Relaxed point defects in Sr2Bi2O5 (Pnma)

Each is one defect in a periodic cell, named by the atoms that it adds and removes. Nearby atoms may have rearranged, and its site needn't be the most stable one. Unless it was free, the lattice is the bulk crystal's, which may come from another functional.

O in place of one Sr atom (Bi16O41Sr15, charge +2), loosely relaxed in r2SCAN:
72
Lattice="0 6.1841 -7.6715 0 -6.1841 -7.6715 -14.3894 0 0" pbc="T T T"
O -1.357 0.036 -14.473
O -5.884 -0.092 -14.401
Sr -1.056 -1.675 -12.626
Bi -9.792 1.558 -12.553
O -3.685 -1.605 -12.547
O -8.374 0.064 -12.529
Sr -6.324 1.49 -12.524
Bi -11.711 -1.455 -12.191
O -13.452 0.038 -12.237
O -13.923 0.538 -10.944
O -5.916 -3.048 -10.654
O -0.87 0.133 -10.748
O -4.945 2.827 -10.668
Sr -7.985 -1.498 -10.571
O -5.765 -0.047 -10.619
O -10.417 1.151 -10.595
Bi -3.108 1.619 -10.58
O -1.221 -3.054 -10.496
Bi -4.441 -1.624 -10.546
O -2.167 3.45 -10.413
O -8.369 3.031 -8.768
Sr -6.263 -4.654 -8.669
O -3.523 -4.645 -8.675
O -8.399 -3.123 -8.684
Bi -9.858 -4.571 -8.568
O -13.006 -3.047 -8.568
Sr -0.666 -1.535 -8.584
O -8.383 0.048 -8.602
O -3.565 1.166 -8.595
Bi -9.813 1.537 -8.625
Sr -6.275 1.475 -8.6
Sr -0.753 4.651 -8.648
Bi -11.57 -1.551 -8.528
Bi -11.664 4.756 -8.502
O -13.069 3.339 -8.261
O -13.006 -0.161 -8.248
O -1.429 2.995 -6.85
Bi -4.516 4.567 -6.852
O -1.399 -3.146 -6.821
Bi -4.524 -1.512 -6.846
Bi -2.787 -4.659 -6.677
Sr -13.671 -4.592 -6.736
O -5.864 -3.062 -6.668
Sr -8.103 -1.563 -6.661
O -5.974 -0.073 -6.656
O -1.292 0.052 -6.749
Sr -13.612 1.582 -6.731
O -5.954 3.108 -6.673
Sr -8.089 4.653 -6.737
O -10.759 -1.644 -6.56
Bi -2.774 1.454 -6.623
O -11.087 5.194 -6.455
O -13.296 -2.875 -5.101
O -3.605 -1.233 -4.922
Bi -10.04 1.549 -4.877
Sr -0.946 -1.507 -4.846
O -12.991 0.048 -4.793
Sr -6.503 1.532 -4.797
O -8.679 3.109 -4.793
O -13.103 3.282 -4.832
Bi -11.781 -1.618 -4.677
O -8.583 0.1 -4.717
O -8.33 -3.169 -4.644
O -5.933 -0.255 -2.957
Sr -8.085 -1.463 -2.879
Bi -4.146 -1.375 -2.911
O -1.284 0.106 -2.854
Sr -13.411 1.595 -2.857
Bi -2.64 1.646 -2.949
O -10.709 1.661 -2.865
O -13.098 0.033 -0.954
O -8.467 0.094 -1.003

O in place of one Sr atom (Bi16O41Sr15, charge -2), loosely relaxed in r2SCAN:
72
Lattice="0 6.1841 -7.6715 0 -6.1841 -7.6715 -14.3894 0 0" pbc="T T T"
O -1.545 0.093 -14.49
O -5.797 -0.015 -14.403
O -13.379 -0.45 -12.991
Bi -9.731 1.618 -12.561
O -3.781 -1.68 -12.534
Bi -11.642 -1.349 -12.472
O -8.333 0.101 -12.47
Sr -6.233 1.549 -12.5
Sr -1.15 -1.369 -12.407
O -6.067 -3.058 -10.688
O -0.912 -3.128 -10.564
Sr -8.021 -1.53 -10.586
O -5.796 -0.05 -10.589
O -10.416 1.622 -10.592
O -5.173 3.029 -10.639
Bi -4.507 -1.674 -10.516
Bi -3.007 1.688 -10.534
O -1.168 0.32 -10.418
O -1.993 3.487 -10.41
O -2.337 -0.646 -10.149
O -3.478 -4.467 -8.755
Sr -6.244 -4.621 -8.716
O -8.427 -3.136 -8.673
O -8.423 0.077 -8.676
Sr -6.228 1.567 -8.651
O -8.308 3.07 -8.744
Bi -11.623 4.679 -8.665
O -12.918 -3.08 -8.562
Bi -11.501 -1.576 -8.586
Sr -0.588 -1.464 -8.578
Bi -9.79 1.625 -8.603
Sr -0.73 4.642 -8.551
Bi -9.82 -4.66 -8.531
O -3.57 1.625 -8.498
O -13.046 3.299 -8.282
O -12.88 -0.153 -8.201
Bi -4.461 -1.41 -6.868
Bi -4.503 4.567 -6.857
O -1.414 -3.088 -6.816
Sr -13.726 -4.664 -6.738
Bi -2.882 -4.528 -6.717
O -5.772 -3.005 -6.71
Sr -8.07 -1.527 -6.702
O -5.969 -0.019 -6.725
O -1.266 0.117 -6.717
Sr -13.534 1.579 -6.681
O -6.003 3.168 -6.68
Sr -8.092 4.663 -6.72
O -10.708 4.932 -6.736
O -10.712 -1.762 -6.606
O -1.306 3.082 -6.619
Bi -2.707 1.569 -6.541
O -13.284 -2.959 -5.102
O -3.621 -1.183 -4.911
Bi -10.083 1.5 -4.89
Sr -0.917 -1.517 -4.799
O -13.014 -0.063 -4.784
O -8.529 0.052 -4.788
Sr -6.545 1.542 -4.828
O -12.336 2.893 -4.847
O -8.713 3.07 -4.791
O -8.239 -3.143 -4.732
Bi -11.754 -1.698 -4.707
O -5.94 -0.096 -2.989
Bi -2.447 1.688 -2.984
Sr -7.965 -1.442 -2.918
Bi -4.197 -1.289 -2.866
Sr -13.254 1.554 -2.857
O -1.148 0.119 -2.796
O -10.6 1.363 -2.827
O -8.348 0.085 -0.989
O -13.027 0 -0.947

O in place of one Sr atom (Bi16O41Sr15, charge -4), loosely relaxed in r2SCAN:
72
Lattice="0 6.1841 -7.6715 0 -6.1841 -7.6715 -14.3894 0 0" pbc="T T T"
O -1.624 -0.034 -14.811
O -5.852 -0.036 -14.339
O -13.34 -0.481 -12.94
O -3.766 -1.627 -12.472
Sr -1.21 -1.207 -12.456
O -1.554 1.353 -12.474
Bi -9.778 1.567 -12.501
Bi -11.62 -1.398 -12.424
O -8.327 0.103 -12.405
Sr -6.24 1.567 -12.42
Bi -2.842 1.589 -10.717
O -1.014 -3.112 -10.6
O -5.969 -3.012 -10.622
Sr -7.92 -1.521 -10.53
O -5.765 -0.057 -10.519
O -10.415 1.532 -10.515
O -5.784 3.218 -10.528
Bi -4.376 -1.609 -10.418
O -1.728 3.297 -10.306
O -2.077 -0.294 -10.186
O -3.513 -4.461 -8.832
Sr -6.139 -4.599 -8.673
O -8.406 -3.12 -8.657
Bi -11.568 -1.576 -8.596
Sr -0.69 -1.492 -8.612
O -8.356 0.077 -8.617
Sr -6.162 1.575 -8.592
O -8.394 3.071 -8.634
Sr -0.657 4.543 -8.586
Bi -11.553 4.687 -8.615
Bi -9.776 -4.655 -8.488
O -12.937 -3.111 -8.546
Bi -9.795 1.558 -8.519
O -3.601 1.73 -8.468
O -12.98 -0.167 -8.256
O -12.894 3.238 -8.195
O -1.449 -3.077 -6.995
Bi -4.467 -1.499 -6.788
Bi -4.503 4.584 -6.794
Sr -13.864 -4.703 -6.654
O -5.894 -2.994 -6.665
Sr -8.057 -1.523 -6.655
O -1.324 0.049 -6.689
Sr -8.066 4.671 -6.665
O -10.662 4.953 -6.674
Bi -2.802 -4.602 -6.629
O -10.707 -1.661 -6.631
O -5.914 -0.033 -6.609
Sr -13.582 1.529 -6.633
Bi -2.734 1.57 -6.562
O -1.274 3.05 -6.598
O -6.012 3.175 -6.606
O -13.211 -2.941 -5.152
Sr -1.003 -1.773 -4.781
O -3.684 -1.547 -4.805
O -12.9 -0.032 -4.768
Bi -10.049 1.493 -4.819
O -12.311 2.847 -4.814
O -8.336 -3.15 -4.718
Bi -11.696 -1.691 -4.71
O -8.486 0.049 -4.709
Sr -6.493 1.569 -4.748
O -8.685 3.074 -4.711
Bi -2.491 1.601 -3.015
Sr -7.873 -1.509 -2.859
O -5.83 -0.028 -2.942
O -1.118 0.057 -2.861
Bi -4.328 -1.479 -2.769
O -10.597 1.379 -2.766
Sr -13.33 1.527 -2.825
O -8.309 0.087 -0.967
O -12.989 -0.023 -0.908

O in place of one Sr atom (Bi16O41Sr15, charge +1, atomic moments summing to 0.9 μB), loosely relaxed in r2SCAN:
72
Lattice="0 6.1841 -7.6715 0 -6.1841 -7.6715 -14.3894 0 0" pbc="T T T"
O -5.908 -0.096 -14.405
O -1.32 0.041 -14.427
Sr -1.019 -1.675 -12.635
Bi -9.821 1.57 -12.561
O -3.681 -1.579 -12.524
O -8.422 0.056 -12.501
Sr -6.354 1.494 -12.52
O -13.311 0.056 -12.251
Bi -11.544 -1.548 -12.22
O -13.742 0.581 -11.008
O -0.607 0.202 -10.771
O -5.909 -3.058 -10.664
Sr -7.985 -1.523 -10.571
O -5.821 -0.059 -10.611
O -10.474 1.276 -10.596
Bi -3.145 1.702 -10.59
O -4.996 2.861 -10.646
O -1.239 -2.979 -10.499
Bi -4.459 -1.606 -10.53
O -2.03 3.392 -10.438
O -8.367 3.029 -8.773
Sr -6.284 -4.662 -8.677
O -3.493 -4.627 -8.671
O -8.407 -3.143 -8.693
Sr -0.759 4.632 -8.656
Bi -9.885 -4.575 -8.569
O -13.022 -3.045 -8.571
Bi -11.578 -1.546 -8.553
O -8.415 0.038 -8.629
O -3.564 1.257 -8.587
Bi -9.826 1.546 -8.626
Sr -6.286 1.482 -8.601
Bi -11.66 4.705 -8.552
Sr -0.657 -1.543 -8.524
O -13.018 -0.146 -8.308
O -13.086 3.306 -8.303
O -1.404 -3.15 -6.794
Bi -4.532 -1.516 -6.828
O -1.399 2.992 -6.815
Bi -4.534 4.563 -6.825
Bi -2.784 -4.671 -6.662
Sr -13.659 -4.566 -6.741
O -5.873 -3.07 -6.664
Sr -8.121 -1.573 -6.682
O -5.991 -0.075 -6.666
O -1.318 0.052 -6.717
Sr -13.607 1.549 -6.735
Sr -8.112 4.65 -6.739
O -10.788 -1.689 -6.568
Bi -2.786 1.478 -6.603
O -5.981 3.109 -6.648
O -10.993 5.05 -6.505
O -13.313 -2.918 -5.026
O -3.665 -1.263 -4.884
Bi -10.1 1.505 -4.91
Sr -0.977 -1.529 -4.791
O -12.978 0.034 -4.781
O -8.627 0.085 -4.769
Sr -6.546 1.51 -4.799
O -8.769 3.111 -4.799
O -13.052 3.298 -4.828
O -8.35 -3.172 -4.665
Bi -11.782 -1.645 -4.651
O -6.041 -0.231 -2.998
Bi -2.609 1.656 -2.951
Sr -8.141 -1.453 -2.895
Bi -4.248 -1.298 -2.87
O -10.716 1.632 -2.883
O -1.194 0.175 -2.836
Sr -13.391 1.589 -2.848
O -8.498 0.085 -0.997
O -13.066 0.017 -0.926

O in place of one Sr atom (Bi16O41Sr15, charge -1, atomic moments summing to 0.9 μB), loosely relaxed in r2SCAN:
72
Lattice="0 6.1841 -7.6715 0 -6.1841 -7.6715 -14.3894 0 0" pbc="T T T"
O -1.54 0.09 -14.499
O -5.795 -0.011 -14.416
O -13.367 -0.541 -13.021
O -3.776 -1.64 -12.533
Bi -11.583 -1.329 -12.494
O -8.337 0.106 -12.458
Sr -6.237 1.542 -12.514
Bi -9.729 1.632 -12.533
Sr -1.166 -1.377 -12.446
O -6.077 -3.046 -10.705
O -0.9 -3.11 -10.594
Sr -8.025 -1.508 -10.565
O -5.785 -0.035 -10.579
O -10.416 1.625 -10.563
O -5.135 3.019 -10.637
Bi -4.513 -1.675 -10.52
Bi -3.099 1.715 -10.532
O -1.177 0.329 -10.414
O -2.088 3.528 -10.405
O -2.304 -0.601 -10.105
O -3.467 -4.458 -8.77
Sr -6.24 -4.621 -8.726
O -8.419 -3.14 -8.669
O -8.436 0.076 -8.654
O -8.319 3.069 -8.718
Bi -11.626 4.682 -8.679
O -12.911 -3.103 -8.559
Bi -11.489 -1.601 -8.59
Sr -0.56 -1.499 -8.568
Bi -9.802 1.623 -8.572
Sr -6.249 1.564 -8.628
Sr -0.734 4.642 -8.555
Bi -9.811 -4.66 -8.492
O -3.599 1.622 -8.49
O -13.043 3.299 -8.287
O -12.865 -0.174 -8.208
Bi -4.476 -1.408 -6.885
Bi -4.501 4.57 -6.862
O -1.395 -3.099 -6.818
O -10.692 4.968 -6.754
Sr -13.714 -4.678 -6.724
Bi -2.875 -4.527 -6.728
O -5.787 -3.002 -6.721
Sr -8.07 -1.542 -6.7
O -5.985 -0.02 -6.713
O -1.253 0.109 -6.731
Sr -13.532 1.559 -6.716
O -6.008 3.178 -6.665
Sr -8.084 4.679 -6.719
O -10.707 -1.803 -6.608
O -1.301 3.073 -6.624
Bi -2.7 1.556 -6.547
O -13.296 -2.953 -5.089
O -3.614 -1.188 -4.932
O -12.165 2.839 -4.893
Sr -0.922 -1.515 -4.815
O -12.943 -0.04 -4.801
O -8.565 0.07 -4.769
Bi -10.132 1.533 -4.823
Sr -6.559 1.557 -4.836
O -8.773 3.095 -4.776
O -8.232 -3.136 -4.713
Bi -11.74 -1.721 -4.705
O -5.977 -0.124 -3.042
Bi -2.436 1.696 -2.996
Sr -8.007 -1.459 -2.891
Bi -4.19 -1.273 -2.894
O -1.135 0.126 -2.814
O -10.624 1.36 -2.782
Sr -13.261 1.537 -2.843
O -8.342 0.09 -0.984
O -13.037 -0.005 -0.95

O in place of one Sr atom (Bi16O41Sr15, charge -3, atomic moments summing to 0.9 μB), relaxed in r2SCAN:
72
Lattice="0 6.1841 -7.6715 0 -6.1841 -7.6715 -14.3894 0 0" pbc="T T T"
O -1.578 0.022 -14.735
O -5.828 -0.033 -14.351
O -13.387 -0.464 -12.96
O -3.764 -1.694 -12.477
Bi -9.766 1.566 -12.514
Bi -11.656 -1.37 -12.433
Sr -1.23 -1.209 -12.434
O -8.314 0.101 -12.417
O -1.839 1.352 -12.401
Sr -6.248 1.569 -12.446
O -0.997 -3.102 -10.595
O -5.996 -3.004 -10.628
O -5.694 3.19 -10.552
Sr -7.953 -1.521 -10.543
O -5.703 -0.03 -10.548
O -10.415 1.513 -10.533
Bi -2.789 1.575 -10.498
Bi -4.402 -1.654 -10.435
O -1.709 3.297 -10.233
O -2.004 -0.287 -10.11
O -3.501 -4.471 -8.904
Sr -6.18 -4.602 -8.679
O -8.407 -3.127 -8.667
O -8.388 3.067 -8.657
O -12.923 -3.109 -8.563
Bi -11.543 -1.577 -8.6
Sr -0.64 -1.528 -8.569
O -8.356 0.076 -8.631
Sr -6.213 1.572 -8.602
Bi -11.541 4.683 -8.622
Bi -9.782 -4.661 -8.502
Bi -9.799 1.559 -8.538
Sr -0.628 4.594 -8.538
O -3.627 1.693 -8.431
O -12.959 -0.175 -8.239
O -12.906 3.253 -8.202
O -1.428 -3.106 -6.953
Bi -4.475 -1.474 -6.797
Bi -4.505 4.571 -6.803
Sr -13.805 -4.69 -6.72
Bi -2.859 -4.579 -6.72
O -5.878 -2.99 -6.682
Sr -8.07 -1.529 -6.66
Sr -8.081 4.669 -6.676
O -10.677 4.973 -6.674
O -10.713 -1.708 -6.628
O -5.926 -0.022 -6.618
O -1.309 0.055 -6.649
Sr -13.549 1.535 -6.637
O -1.277 3.053 -6.582
O -6.015 3.173 -6.627
Bi -2.709 1.566 -6.513
O -13.248 -2.959 -5.144
Sr -1.001 -1.753 -4.768
O -3.669 -1.5 -4.816
O -12.908 -0.048 -4.775
Bi -10.056 1.493 -4.832
Sr -6.521 1.571 -4.764
O -12.316 2.864 -4.824
O -8.318 -3.154 -4.718
Bi -11.714 -1.717 -4.709
O -8.496 0.045 -4.719
O -8.688 3.073 -4.722
Bi -2.448 1.602 -3.059
O -5.85 -0.025 -2.957
Sr -7.874 -1.512 -2.874
Bi -4.322 -1.429 -2.786
O -1.106 0.051 -2.841
O -10.6 1.376 -2.78
Sr -13.292 1.528 -2.845
O -8.31 0.082 -0.976
O -12.968 -0.015 -0.926

O in place of one Bi atom (Bi15O41Sr16, charge +1), loosely relaxed in r2SCAN:
72
Lattice="0 6.1841 -7.6715 0 -6.1841 -7.6715 -14.3894 0 0" pbc="T T T"
O -1.374 0.046 -14.446
O -6.019 -0.082 -14.273
O -3.747 -1.559 -12.472
Sr -0.919 -1.549 -12.471
O -13.212 -0.061 -12.55
Bi -11.673 -1.406 -12.401
O -8.601 0.421 -12.423
O -9.41 1.551 -12.403
Sr -6.224 1.551 -12.432
O -5.924 -3.027 -10.581
O -5.925 -0.082 -10.594
Sr -13.428 1.536 -10.561
O -10.645 1.458 -10.597
Bi -2.655 1.544 -10.602
O -5.93 3.183 -10.585
O -1.237 -3.152 -10.494
Sr -8.005 -1.594 -10.508
Bi -4.476 -1.56 -10.477
O -1.255 0.047 -10.477
O -1.246 3.031 -10.476
O -3.531 -4.636 -8.659
O -8.448 -3.145 -8.656
Bi -11.629 -1.575 -8.697
O -8.448 0.054 -8.66
Bi -9.888 1.534 -8.677
O -8.486 3.051 -8.685
Bi -11.616 4.662 -8.694
Sr -6.263 -4.634 -8.613
O -13.057 -3.044 -8.577
Sr -0.751 -1.545 -8.607
O -13.017 -0.058 -8.567
Sr -6.256 1.546 -8.624
O -3.506 1.543 -8.634
O -12.992 3.132 -8.569
Sr -0.742 4.624 -8.609
Bi -9.866 -4.636 -8.475
O -1.371 -3.152 -6.765
Bi -4.581 -1.53 -6.758
Bi -4.588 4.616 -6.762
Sr -13.652 -4.645 -6.734
Bi -2.781 -4.644 -6.663
O -10.846 -1.604 -6.711
Sr -8.185 -1.51 -6.73
O -1.312 0.058 -6.739
Sr -13.579 1.541 -6.69
O -1.303 3.023 -6.743
Sr -8.192 4.605 -6.738
O -10.843 4.712 -6.707
O -6.022 -3.008 -6.602
O -6.009 -0.049 -6.633
Bi -2.733 1.544 -6.638
O -6.026 3.142 -6.644
O -13.201 -3.045 -4.877
O -3.746 -1.556 -4.795
Sr -0.918 -1.556 -4.797
O -12.986 -0.079 -4.827
Bi -10.038 1.55 -4.808
Sr -6.497 1.551 -4.765
O -12.971 3.161 -4.828
O -8.629 -3.484 -4.688
Bi -11.675 -1.684 -4.733
O -8.616 0.03 -4.729
O -8.62 3.072 -4.724
Bi -2.649 1.542 -2.951
O -5.914 -0.055 -2.911
Sr -13.42 1.542 -2.872
Sr -7.999 -1.484 -2.843
Bi -4.473 -1.528 -2.8
O -1.243 0.046 -2.818
O -10.681 1.537 -2.789
O -8.443 0.061 -0.988
O -13.056 -0.062 -0.907

O in place of one Bi atom (Bi15O41Sr16, charge -1), loosely relaxed in r2SCAN:
72
Lattice="0 6.1841 -7.6715 0 -6.1841 -7.6715 -14.3894 0 0" pbc="T T T"
O -1.314 0.061 -14.477
O -6.039 -0.066 -14.285
Bi -10.009 1.624 -12.654
O -13.184 -0.066 -12.587
Sr -0.94 -1.543 -12.484
Bi -11.755 -1.537 -12.388
O -3.714 -1.48 -12.44
Sr -6.532 1.536 -12.392
O -8.634 0.048 -12.33
O -11.014 2.07 -10.93
O -5.89 -3.034 -10.56
Bi -2.656 1.544 -10.63
Sr -13.399 1.576 -10.576
O -5.9 3.145 -10.552
O -1.253 -3.153 -10.479
Sr -8.01 -1.523 -10.525
O -5.899 -0.081 -10.546
O -1.258 0.044 -10.499
O -1.268 3.049 -10.488
Bi -4.461 -1.551 -10.443
O -8.617 1.546 -9.228
O -3.538 -4.674 -8.66
O -8.521 -3.132 -8.678
O -3.508 1.546 -8.661
Bi -11.544 4.441 -8.68
Bi -9.955 -4.654 -8.647
Sr -6.34 -4.654 -8.608
O -12.927 -2.991 -8.64
Sr -0.702 -1.544 -8.635
Bi -11.549 -1.422 -8.645
O -13.068 -0.041 -8.56
Sr -6.181 1.541 -8.564
Sr -0.703 4.631 -8.623
O -13.105 3.118 -8.541
O -8.418 0.327 -8.417
O -8.418 2.766 -8.431
Sr -13.587 -4.645 -6.8
O -1.352 -3.159 -6.834
O -1.377 0.051 -6.782
O -1.375 3.04 -6.756
Bi -2.752 -4.653 -6.68
Bi -4.536 -1.597 -6.742
Sr -8.18 -1.503 -6.666
Sr -13.644 1.533 -6.713
Bi -2.789 1.545 -6.658
O -10.879 4.567 -6.655
Bi -4.565 4.682 -6.734
O -5.977 -3.063 -6.639
O -10.894 -1.577 -6.628
O -5.904 -0.073 -6.588
O -5.906 3.142 -6.574
Sr -8.213 4.601 -6.639
O -13.304 -2.989 -4.971
Bi -9.932 1.533 -4.984
O -8.508 -3.116 -4.797
O -3.717 -1.604 -4.764
Sr -0.975 -1.543 -4.821
O -13.189 -0.05 -4.843
O -13.163 3.147 -4.847
Bi -11.811 -1.602 -4.678
O -8.526 0.046 -4.694
Sr -6.458 1.53 -4.734
O -8.528 3.029 -4.69
O -10.701 1.55 -2.993
Sr -8.038 -1.621 -2.869
O -5.915 -0.087 -2.883
Sr -13.389 1.528 -2.88
Bi -2.661 1.538 -2.945
Bi -4.475 -1.557 -2.767
O -1.25 0.054 -2.796
O -12.898 -0.137 -0.979
O -8.531 0.007 -1.015

O in place of one Bi atom (Bi15O41Sr16, charge -3), relaxed in r2SCAN:
72
Lattice="0 6.1841 -7.6715 0 -6.1841 -7.6715 -14.3894 0 0" pbc="T T T"
O -1.22 0.059 -14.484
O -6.009 -0.091 -14.319
Bi -10.014 1.636 -12.668
O -3.778 -1.478 -12.464
Sr -0.872 -1.545 -12.488
O -13.137 -0.042 -12.497
Sr -6.521 1.492 -12.419
Bi -11.706 -1.519 -12.317
O -8.666 0.07 -12.283
O -10.957 2.245 -10.943
O -5.833 -3.076 -10.559
Bi -2.556 1.515 -10.645
O -5.999 3.115 -10.618
O -1.2 -3.152 -10.49
Sr -8.09 -1.61 -10.51
O -6.041 -0.1 -10.515
O -1.143 0.028 -10.49
Sr -13.305 1.591 -10.538
O -1.182 3.04 -10.513
Bi -4.524 -1.493 -10.449
Bi -9.989 -4.709 -8.728
O -3.46 -4.705 -8.675
O -8.476 -3.295 -8.697
O -12.803 -3.022 -8.663
O -3.362 1.555 -8.704
O -8.56 3.303 -8.705
Sr -6.354 -4.701 -8.636
Sr -0.46 -1.572 -8.648
Bi -11.246 -1.352 -8.636
O -8.937 -0.366 -8.634
O -12.847 0 -8.557
Sr -7.167 1.372 -8.551
Bi -11.433 4.367 -8.623
Sr -0.615 4.631 -8.641
O -13.062 3.102 -8.499
O -9.245 2.568 -7.599
O -1.272 -3.169 -6.868
Sr -13.447 -4.642 -6.824
Bi -4.585 -1.537 -6.794
O -1.275 0.041 -6.823
Bi -4.626 4.575 -6.772
Bi -2.676 -4.663 -6.7
O -5.888 -3.118 -6.681
Sr -8.208 -1.625 -6.724
O -6.067 -0.11 -6.672
Sr -13.551 1.51 -6.707
Bi -2.715 1.515 -6.714
O -1.318 3.031 -6.744
O -10.852 -1.673 -6.559
O -6.036 3.103 -6.597
Sr -8.269 4.63 -6.64
O -10.929 4.866 -6.595
Bi -9.916 1.545 -5.119
O -13.265 -2.996 -4.959
O -13.12 3.171 -4.874
O -8.467 -3.181 -4.825
O -3.754 -1.565 -4.808
Sr -0.919 -1.547 -4.848
O -13.194 -0.07 -4.849
O -8.52 0.054 -4.814
Sr -6.477 1.52 -4.76
O -8.534 3 -4.662
Bi -11.774 -1.601 -4.628
O -10.69 1.479 -3.098
Bi -2.619 1.543 -2.966
Sr -8.082 -1.563 -2.948
O -5.883 -0.102 -2.913
Sr -13.307 1.528 -2.877
Bi -4.527 -1.652 -2.802
O -1.231 0.037 -2.817
O -12.837 -0.195 -1.062
O -8.521 0.016 -1.065

O in place of one Bi atom (Bi15O41Sr16, charge -2, atomic moments summing to 0.9 μB), loosely relaxed in r2SCAN:
72
Lattice="0 6.1841 -7.6715 0 -6.1841 -7.6715 -14.3894 0 0" pbc="T T T"
O -1.264 0.057 -14.473
O -6.031 -0.07 -14.309
O -13.114 -0.047 -12.558
Bi -10.039 1.662 -12.629
Sr -0.927 -1.554 -12.498
O -3.683 -1.522 -12.495
Bi -11.725 -1.566 -12.376
Sr -6.531 1.538 -12.443
O -8.678 0.085 -12.308
O -10.985 2.281 -10.897
O -5.845 -0.068 -10.651
O -5.821 -3.06 -10.577
Bi -2.644 1.549 -10.647
Sr -13.372 1.592 -10.576
O -5.974 3.131 -10.595
O -1.264 -3.164 -10.493
Sr -7.995 -1.518 -10.508
Bi -4.429 -1.54 -10.49
O -1.252 0.036 -10.519
O -1.226 3.033 -10.496
Bi -9.964 -4.683 -8.683
O -3.505 -4.734 -8.667
O -8.49 -3.232 -8.71
O -12.934 -2.997 -8.652
Sr -0.691 -1.55 -8.655
Bi -11.526 -1.437 -8.657
O -8.31 -0.117 -8.659
O -3.505 1.564 -8.695
Bi -11.516 4.413 -8.697
Sr -6.346 -4.669 -8.643
O -13.048 -0.045 -8.582
Sr -6.49 1.476 -8.596
O -8.515 3.115 -8.558
Sr -0.68 4.626 -8.634
O -13.095 3.105 -8.541
O -8.713 2.081 -7.591
O -1.338 -3.172 -6.854
Sr -13.548 -4.65 -6.808
Bi -4.513 -1.59 -6.767
O -1.396 0.045 -6.812
O -1.366 3.031 -6.778
Bi -4.578 4.654 -6.777
Bi -2.728 -4.677 -6.687
O -5.933 -3.077 -6.684
Sr -8.157 -1.521 -6.733
Sr -13.649 1.524 -6.725
Bi -2.807 1.552 -6.697
O -10.89 4.562 -6.654
O -10.917 -1.595 -6.634
O -5.859 -0.059 -6.58
O -5.937 3.142 -6.597
Sr -8.217 4.635 -6.593
O -13.284 -2.988 -4.977
Bi -9.931 1.544 -5.042
O -13.234 -0.059 -4.864
O -13.181 3.159 -4.861
O -8.505 -3.137 -4.834
O -3.713 -1.657 -4.777
Sr -0.968 -1.551 -4.838
O -8.532 0.053 -4.754
Sr -6.483 1.542 -4.769
Bi -11.804 -1.578 -4.67
O -8.552 3.029 -4.661
O -10.721 1.515 -3.024
Bi -2.662 1.511 -2.961
Sr -8.093 -1.612 -2.907
O -5.922 -0.099 -2.916
Sr -13.379 1.512 -2.894
Bi -4.523 -1.606 -2.792
O -1.238 0.038 -2.81
O -12.89 -0.155 -0.997
O -8.548 -0.016 -1.031

Sr in place of one O atom (Bi16O39Sr17, charge +2), loosely relaxed in r2SCAN:
72
Lattice="0 6.1841 -7.6715 0 -6.1841 -7.6715 -14.3894 0 0" pbc="T T T"
O -1.87 -0.087 -14.516
O -5.11 0.324 -14.23
O -13.098 0.057 -12.5
Bi -9.859 1.572 -12.452
O -3.588 -1.709 -12.365
Sr -0.914 -1.581 -12.44
Bi -11.648 -1.432 -12.44
O -8.388 0.117 -12.444
Sr -6.354 1.649 -12.384
O -1.235 -3.363 -10.562
O -5.835 0.039 -10.56
Bi -2.557 1.51 -10.624
O -1.055 2.93 -10.557
O -5.795 -2.94 -10.492
Sr -7.926 -1.489 -10.507
O -10.644 1.358 -10.464
O -5.884 3.257 -10.544
Bi -4.402 -1.426 -10.404
O -1.183 -0.01 -10.429
Sr -13.351 1.425 -10.361
O -13.206 -3.139 -8.75
O -3.385 1.679 -8.66
O -8.516 3.079 -8.674
Bi -11.764 4.672 -8.7
Sr -0.799 -4.827 -8.61
Sr -6.108 -4.533 -8.572
O -3.338 -4.13 -8.578
O -8.367 -3.078 -8.575
Bi -11.694 -1.705 -8.611
Sr -0.838 -1.531 -8.565
O -8.398 0.08 -8.557
Sr -6.257 1.661 -8.596
Sr -0.895 4.332 -8.571
Bi -9.667 -4.651 -8.451
O -13.067 -0.173 -8.46
Bi -9.857 1.529 -8.489
O -13.071 3.098 -8.456
O -10.912 4.879 -6.764
Bi -4.443 -1.477 -6.746
O -1.41 -0.005 -6.743
Sr -8.184 4.606 -6.663
Bi -4.286 4.602 -6.714
O -1.045 -3.392 -6.594
O -5.89 -2.93 -6.607
O -11.486 -2.328 -6.6
Sr -7.942 -1.481 -6.614
O -5.785 0.082 -6.612
Sr -13.632 1.468 -6.647
Bi -2.785 1.525 -6.626
O -1.286 2.939 -6.642
O -5.997 3.396 -6.616
Bi -2.981 -4.542 -6.456
Sr -13.04 -4.311 -6.467
O -13.021 3.217 -4.917
O -3.621 -1.677 -4.781
O -13.326 -0.162 -4.762
Bi -9.831 1.459 -4.781
O -8.512 -3.071 -4.668
Sr -1.056 -1.504 -4.735
O -8.258 0.141 -4.675
Sr -6.328 1.703 -4.745
O -8.525 3.076 -4.688
Bi -11.741 -1.568 -4.56
Sr -13.028 1.621 -3.107
Bi -3.014 1.666 -3.042
O -5.397 0.135 -2.854
Sr -7.87 -1.483 -2.827
O -10.54 1.572 -2.75
Bi -4.276 -1.603 -2.741
O -1.876 -0.071 -2.68
O -13.273 -0.075 -0.895
O -8.172 0.12 -0.916
